Relaxed point defects in Y2MoO6 (C2/c)

Each is one defect in a periodic cell, named by the atoms that it adds and removes. Nearby atoms may have rearranged, and its site needn't be the most stable one. Unless it was free, the lattice is the bulk crystal's, which may come from another functional.

One interstitial Mg atom (MgMo8O48Y16, charge +2), loosely relaxed in r2SCAN:
73
Lattice="6.4942 5.5163 5.0859 -6.4942 5.5163 -5.0859 -3.3938 0 10.1535" pbc="T T T"
Y -4.193 4.253 -3.138
O -6.017 5.129 -2.191
O -3.271 6.027 -1.878
O -3.382 3.222 -1.209
O -1.506 7.839 -0.727
Y -5.242 6.702 -0.645
O -1.083 2.579 -0.505
O -1.38 5.115 0.036
Mo -2.692 3.945 0.302
O -6.853 5.694 0.38
O -4.099 4.966 0.72
Y -0.441 1.496 1.267
Y -0.438 6.885 1.271
O -4.129 7.749 1.305
Mg -0.429 9.86 1.271
O -2.286 3.089 1.851
Y -6.072 4.226 1.942
O -1.734 8.561 1.988
Mo 1.812 3.939 2.242
O 0.501 5.112 2.507
O -2.159 5.905 2.597
Mo -3.518 7.038 2.844
O -7.655 5.352 2.925
O 0.204 2.575 3.043
O -4.928 6.063 3.25
O 0.635 7.828 3.262
O -5.048 3.22 3.849
O 2.501 3.219 3.756
Y -1.251 4.044 3.852
Y -1.366 9.797 3.962
O -3.146 8.006 4.317
O 2.398 6.026 4.424
Y -7.023 6.812 4.498
O -2.732 2.632 4.643
O 5.147 5.137 4.738
Mo 0.939 7.04 4.809
O -3.028 5.187 5.093
O -0.353 5.832 5.081
Mo -4.321 3.97 5.338
O -8.64 5.724 5.51
O -0.643 8.389 5.577
Y 3.328 4.251 5.68
O -5.791 4.971 5.694
O -0.171 3.089 5.812
Y -2.137 1.225 6.347
Y -2.134 6.964 6.346
O 1.723 7.826 6.267
O -5.995 7.825 6.425
O -4.099 3.093 6.883
O 1.524 4.967 7
O -3.628 8.391 7.11
O 4.369 5.728 7.19
Mo 0.052 3.97 7.356
O -1.242 5.184 7.597
O -3.915 5.835 7.614
Mo -5.208 7.042 7.884
O -1.542 2.63 8.051
Y 2.746 6.815 8.198
O -1.128 8.006 8.371
Y -2.909 9.794 8.728
O 0.774 3.218 8.845
Y -3.019 4.046 8.842
O 0.647 6.068 9.445
O 3.379 5.353 9.768
Mo -0.76 7.047 9.853
O -2.112 5.906 10.098
O -2.523 8.554 10.701
O -1.987 3.088 10.843
Y 1.795 4.228 10.75
O -0.138 7.749 11.395
O -0.175 4.961 11.98
O 2.575 5.694 12.313
Y 0.967 6.706 13.337

One interstitial Mg atom (MgMo8O48Y16, atomic moments summing to 1.8 μB), loosely relaxed in r2SCAN:
73
Lattice="6.4942 5.5163 5.0859 -6.4942 5.5163 -5.0859 -3.3938 0 10.1535" pbc="T T T"
Y -4.344 4.207 -3.168
O -5.933 5.268 -2.16
O -3.215 6.069 -1.789
O -3.427 3.212 -1.156
O -1.485 7.921 -0.654
Y -5.183 6.732 -0.636
O -1.078 2.569 -0.476
O -1.352 5.112 0.03
Mo -2.623 3.9 0.324
O -6.701 5.6 0.399
O -4.038 4.884 0.79
Y -0.415 1.184 1.245
Y -0.358 6.888 1.248
O -4.227 7.635 1.403
O -2.303 2.983 1.859
Y -6.045 4.151 2.003
O -1.905 8.315 2.108
Mo 1.798 3.884 2.201
O 0.501 5.065 2.474
O -2.1 5.787 2.597
O -7.662 5.34 2.926
Mo -3.389 7 2.86
O 0.233 2.517 2.97
O 0.661 7.84 3.191
O -4.815 5.948 3.461
O 2.518 3.197 3.762
Y -1.282 3.915 3.849
Y -1.198 9.76 3.773
O -5.118 3.327 4.061
O -3.184 7.941 4.391
O 2.402 6.025 4.492
Y -7.043 6.882 4.494
O -2.743 2.412 4.612
O 5.129 5.225 4.579
Mo 0.943 7.047 4.795
O -0.272 5.801 5.035
O -2.771 5.258 5.133
Mo -4.453 4.595 5.278
O -8.6 5.693 5.433
O -0.576 8.387 5.47
Mg -4.606 1.958 5.637
Y 3.576 4.115 5.647
O -0.19 3.014 5.766
O -6.025 5.298 5.847
Y -1.901 1.143 6.293
Y -2.113 7.083 6.352
O 1.64 7.724 6.37
O -5.998 7.931 6.482
O -4.163 3.499 6.796
O 1.598 4.819 6.937
O 4.352 5.588 7.146
O -3.621 8.563 7.153
Mo 0.081 3.944 7.315
O -1.147 5.197 7.549
O -3.913 6.004 7.572
Mo -5.245 7.136 7.92
O -1.554 2.628 7.978
Y 2.788 6.693 8.094
O -1.071 7.985 8.198
Y -3.042 4.068 8.765
O 0.72 3.254 8.877
Y -2.916 9.791 8.905
O 0.889 6.182 9.516
O 3.538 5.221 9.732
Mo -0.793 7.145 9.803
O -2.147 5.88 9.998
O -2.335 8.417 10.588
Y 1.829 4.281 10.692
O -1.942 3.051 10.783
O -0.02 7.713 11.448
O -0.204 4.943 12.016
O 2.463 6.094 12.043
Y 0.845 6.737 13.413

One interstitial Mg atom (MgMo8O48Y16, charge +1, atomic moments summing to 0.9 μB), loosely relaxed in r2SCAN:
73
Lattice="6.4942 5.5163 5.0859 -6.4942 5.5163 -5.0859 -3.3938 0 10.1535" pbc="T T T"
Y -4.349 4.281 -3.124
O -6.01 5.333 -2.167
O -3.237 6.205 -1.752
O -3.351 3.167 -1.32
Y -5.454 6.878 -0.688
O -1.565 7.785 -0.553
O -1.031 2.532 -0.436
O -1.363 5.071 0.144
Mo -2.648 3.678 0.303
Mg -2.82 6.39 0.255
O -6.896 5.73 0.382
O -4.094 4.92 0.584
O -4.092 7.643 1.165
Y -0.452 1.156 1.265
Y -0.257 7.077 1.361
Y -6.019 4.277 1.881
O -2.386 2.989 1.969
O -1.929 8.437 2.139
Mo 1.777 4.001 2.228
O 0.487 5.214 2.499
O -2.281 5.94 2.525
O 0.139 2.661 2.899
O -7.647 5.335 2.922
Mo -3.534 7.16 2.924
O -4.935 6.094 3.221
O 0.644 7.992 3.242
O 2.461 3.272 3.736
Y -1.337 4.073 3.756
Y -1.293 9.836 3.823
O -5.048 3.257 3.872
O 2.36 6.06 4.384
Y -6.915 6.797 4.44
O -3.171 7.965 4.507
O -2.747 2.622 4.678
O 5.122 5.269 4.672
Mo 0.94 7.079 4.772
O -0.392 5.902 5.002
O -3.051 5.183 5.13
Mo -4.326 3.953 5.396
O -8.506 5.754 5.471
O -0.628 8.434 5.537
O -0.181 3.118 5.712
Y 3.515 4.255 5.696
O -5.77 4.953 5.789
O -5.863 7.747 6.339
O 1.703 7.796 6.257
Y -2.158 1.209 6.363
Y -2.07 6.999 6.371
O 1.507 4.962 6.899
O -4.031 3.087 6.957
O 4.259 5.687 7.221
Mo 0.072 3.955 7.281
O -3.667 8.403 7.303
O -1.216 5.168 7.562
O -3.898 5.841 7.656
Mo -5.109 7.111 7.853
O -1.449 2.646 8.055
Y 2.708 6.818 8.231
O -1.041 7.956 8.291
O 0.964 3.163 8.693
Y -2.992 4.038 8.926
Y -2.911 9.881 8.919
O 0.687 6.024 9.438
O 3.414 5.327 9.761
Mo -0.717 7.065 9.824
O -2.057 5.912 10.097
O -2.311 8.488 10.61
Y 1.839 4.245 10.745
O -1.862 3.131 10.826
O -0.013 7.773 11.327
O -0.146 4.957 11.997
O 2.593 5.682 12.296
Y 0.977 6.758 13.279
